Relaxed structures: I41/amd Sn(100) on P-43m Cu3TaTe4(110)

5 cells of Sn(100) on 2 of Cu3TaTe4(110), with [010] along [001]; the film is strained by +4.9% and +1.2% in the plane and −4.4% along its normal. The learned potential PET-MAD placed the film on the substrate, for up to three pairs of terminations. DFT then relaxed up to 6 Å on each side of the interface, with the rest of the substrate held and the rest of the film rigid, and the same atoms of each slab alone.

The interface (Cu36Sn40Ta12Te48), relaxed in r2SCAN+rVV10:
136
Lattice="5.9073 0 0 0 16.7084 0 0 0 50.4" pbc="T T F"
Te 4.506 0.056 7.415
Te 4.506 8.41 7.415
Cu 3.136 2.038 7.948
Cu 3.136 10.392 7.948
Te 1.46 6.197 9.548
Te 1.46 14.551 9.548
Cu 0.011 8.347 9.606
Ta 2.956 8.34 9.607
Cu 0.011 16.701 9.606
Ta 2.956 16.694 9.607
Te 1.381 2.213 9.69
Te 1.381 10.567 9.69
Te 4.481 4.18 11.63
Te 4.481 12.535 11.63
Cu 2.976 2.077 11.725
Cu 2.918 6.252 11.686
Cu 2.976 10.431 11.725
Cu 2.918 14.606 11.686
Te 4.487 8.332 11.778
Te 4.487 16.686 11.778
Te 1.424 2.014 13.793
Cu 0 4.177 13.793
Ta 2.954 4.177 13.793
Te 1.424 6.341 13.793
Te 1.424 10.368 13.793
Cu 0 12.531 13.793
Ta 2.954 12.531 13.793
Te 1.424 14.695 13.793
Te 4.484 0 15.807
Te 4.484 8.354 15.807
Cu 2.954 2.089 15.882
Cu 2.954 6.266 15.882
Cu 2.954 10.443 15.882
Cu 2.954 14.62 15.882
Te 4.484 4.177 15.957
Te 4.484 12.531 15.957
Cu 0 0 17.97
Ta 2.954 0 17.97
Te 1.424 2.163 17.97
Te 1.424 6.191 17.97
Cu 0 8.354 17.97
Ta 2.954 8.354 17.97
Te 1.424 10.518 17.97
Te 1.424 14.545 17.97
Te 4.484 4.177 19.984
Te 4.484 12.531 19.984
Te 4.484 0 20.134
Cu 2.954 2.089 20.059
Cu 2.954 6.266 20.059
Te 4.484 8.354 20.134
Cu 2.954 10.443 20.059
Cu 2.954 14.62 20.059
Te 1.424 2.014 22.147
Cu 0 4.177 22.147
Ta 2.954 4.177 22.147
Te 1.424 6.341 22.147
Te 1.424 10.368 22.147
Cu 0 12.531 22.147
Ta 2.954 12.531 22.147
Te 1.424 14.695 22.147
Te 4.484 0 24.161
Cu 2.954 2.089 24.236
Cu 2.954 6.266 24.236
Te 4.484 8.354 24.161
Cu 2.954 10.443 24.236
Cu 2.954 14.62 24.236
Te 4.484 4.177 24.311
Te 4.484 12.531 24.311
Cu 0 0 26.324
Ta 2.954 0 26.324
Te 1.424 2.163 26.324
Te 1.424 6.191 26.324
Cu 0 8.354 26.324
Ta 2.954 8.354 26.324
Te 1.424 10.518 26.324
Te 1.424 14.545 26.324
Te 4.454 4.185 28.222
Te 4.489 12.586 28.244
Cu 2.936 2.078 28.414
Cu 2.955 6.298 28.41
Cu 2.992 10.457 28.359
Te 4.486 0.01 28.495
Te 4.498 8.364 28.484
Cu 2.927 14.656 28.476
Cu 0.048 4.189 30.306
Cu 0.101 12.542 30.33
Ta 2.932 4.195 30.387
Te 1.454 10.338 30.427
Ta 2.974 12.455 30.414
Te 1.413 6.39 30.533
Te 1.465 2.035 30.552
Te 1.562 14.685 30.761
Te 4.588 12.012 32.41
Te 4.537 4.167 32.457
Cu 2.713 5.918 32.69
Cu 3.021 14.084 32.889
Sn 4.117 16.206 34.318
Sn 4.205 6.804 34.697
Sn 1.141 6.108 34.753
Sn 1.279 10.122 34.802
Sn 1.23 13.161 34.771
Sn 1.239 3.037 34.853
Sn 4.225 9.73 34.874
Sn 1.166 16.375 34.947
Sn 4.167 2.478 35.026
Sn 4.23 13.273 35.258
Sn 4.172 4.897 37.085
Sn 1.303 8.038 37.107
Sn 4.192 15.265 37.432
Sn 1.244 1.477 37.512
Sn 1.269 11.503 37.511
Sn 1.253 14.661 37.527
Sn 1.226 4.664 37.562
Sn 4.25 8.082 37.623
Sn 4.22 11.265 37.611
Sn 4.196 1.488 37.785
Sn 4.21 2.999 40.398
Sn 1.26 3.261 40.403
Sn 4.21 6.34 40.398
Sn 1.26 6.603 40.403
Sn 4.21 9.682 40.398
Sn 1.26 9.944 40.403
Sn 4.21 13.024 40.398
Sn 1.26 13.286 40.403
Sn 4.21 16.366 40.398
Sn 1.26 16.628 40.403
Sn 4.201 1.396 43.013
Sn 1.248 1.516 43.022
Sn 4.201 4.737 43.013
Sn 1.248 4.857 43.022
Sn 4.201 8.079 43.013
Sn 1.248 8.199 43.022
Sn 4.201 11.421 43.013
Sn 1.248 11.541 43.022
Sn 4.201 14.762 43.013
Sn 1.248 14.882 43.022

The strained slab of I41/amd Sn(100) alone (Sn40), relaxed in r2SCAN+rVV10:
40
Lattice="5.9073 0 0 0 16.7084 0 0 0 21.6" pbc="T T F"
Sn 1.253 3.318 6.718
Sn 1.25 6.306 6.688
Sn 4.204 6.753 6.709
Sn 4.204 9.755 6.704
Sn 1.249 13.175 6.682
Sn 4.202 16.567 6.694
Sn 4.207 2.917 6.795
Sn 1.251 10.068 6.839
Sn 4.203 13.272 6.939
Sn 1.249 16.351 6.887
Sn 4.203 4.921 9.166
Sn 1.251 8.043 9.204
Sn 1.251 1.572 9.274
Sn 4.203 11.399 9.337
Sn 1.249 11.598 9.442
Sn 1.248 14.695 9.428
Sn 4.202 15.036 9.409
Sn 4.205 1.435 9.451
Sn 1.25 4.798 9.466
Sn 4.205 8.233 9.456
Sn 4.203 3.031 12.262
Sn 1.253 3.294 12.267
Sn 4.203 6.373 12.262
Sn 1.253 6.636 12.267
Sn 4.203 9.715 12.262
Sn 1.253 9.977 12.267
Sn 4.203 13.056 12.262
Sn 1.253 13.319 12.267
Sn 4.203 16.398 12.262
Sn 1.253 16.66 12.267
Sn 4.194 1.428 14.877
Sn 1.242 1.548 14.886
Sn 4.194 4.77 14.877
Sn 1.242 4.89 14.886
Sn 4.194 8.112 14.877
Sn 1.242 8.232 14.886
Sn 4.194 11.454 14.877
Sn 1.242 11.573 14.886
Sn 4.194 14.795 14.877
Sn 1.242 14.915 14.886
